Relaxed structures: Hf4GaSi

In Hf4GaSi, a fraction x of the Si atoms was replaced by Ge. Every composition used one cell of 12 atoms with 2 of these sites, and the atoms and the lattice relaxed.

Hf8Ga2SiGe (P422), relaxed in PBEsol (our DFT code):
{"group": "P422", "cell": {"a": 6.573, "c": 5.223}, "sites": [["Ga", "1a", 0, 0, 0], ["Ga", "1d", 0.5, 0.5, 0.5], ["Ge", "1b", 0, 0, 0.5], ["Hf", "8p", 0.1567, 0.3465, 0.7545], ["Si", "1c", 0.5, 0.5, 0]]}

Hf8Ga2SiGe (P422), relaxed in BEEF-vdW (VASP):
{"group": "P422", "cell": {"a": 6.654, "c": 5.274}, "sites": [["Ga", "1a", 0, 0, 0], ["Ga", "1d", 0.5, 0.5, 0.5], ["Ge", "1b", 0, 0, 0.5], ["Hf", "8p", 0.157, 0.3468, 0.7547], ["Si", "1c", 0.5, 0.5, 0]]}

Hf8Ga2SiGe (P422), relaxed in HSE06 (our DFT code):
{"group": "P422", "cell": {"a": 6.683, "c": 5.228}, "sites": [["Ga", "1a", 0, 0, 0], ["Ga", "1d", 0.5, 0.5, 0.5], ["Ge", "1b", 0, 0, 0.5], ["Hf", "8p", 0.1555, 0.3473, 0.7531], ["Si", "1c", 0.5, 0.5, 0]]}

Hf4GaGe (I422), relaxed in r2SCAN (our DFT code):
{"group": "I422", "cell": {"a": 6.653, "c": 5.257}, "sites": [["Ga", "2a", 0, 0, 0], ["Ge", "2b", 0, 0, 0.5], ["Hf", "8j", 0.1544, 0.3456, 0.75]]}

Hf4GaGe (I422), relaxed in PBEsol (our DFT code):
{"group": "I422", "cell": {"a": 6.588, "c": 5.239}, "sites": [["Ga", "2a", 0, 0, 0], ["Ge", "2b", 0, 0, 0.5], ["Hf", "8j", 0.1547, 0.3453, 0.75]]}

Hf4GaGe (I422), relaxed in BEEF-vdW (VASP):
{"group": "I422", "cell": {"a": 6.675, "c": 5.29}, "sites": [["Ga", "2a", 0, 0, 0], ["Ge", "2b", 0, 0, 0.5], ["Hf", "8j", 0.1545, 0.3455, 0.75]]}
